Relaxed structures from a DFT study of gaseous AlOCl2; name: dichlorooxoaluminium

They can include metastable forms and fragments. An ion may have rearranged or come apart. Learned potentials proposed many of the starting structures.

The neutral form of AlOCl2 (1 Al, 2 Cl and 1 O atoms, doublet), relaxed in ωB97X-D3(BJ):
4
pbc="F F F"
Al 0.026 0.034 0.035
O 0.817 1.111 1.132
Cl -0.11 -1.96 0.553
Cl -0.732 0.815 -1.72

The cation of AlOCl2 (1 Al, 2 Cl and 1 O atoms, charge +1, singlet), relaxed in ωB97X-D3(BJ):
4
pbc="F F F"
Al -0.165 0.285 -0.258
O 0.099 0.141 1.427
Cl 0.762 -1.375 0.895
Cl -0.696 0.949 -2.064

The anion of AlOCl2 (1 Al, 2 Cl and 1 O atoms, charge -1, singlet), relaxed in ωB97X-D3(BJ):
4
pbc="F F F"
Al 0.14 0.157 0.152
O 1.023 1.137 1.089
Cl -0.259 -1.949 0.434
Cl -0.903 0.655 -1.675
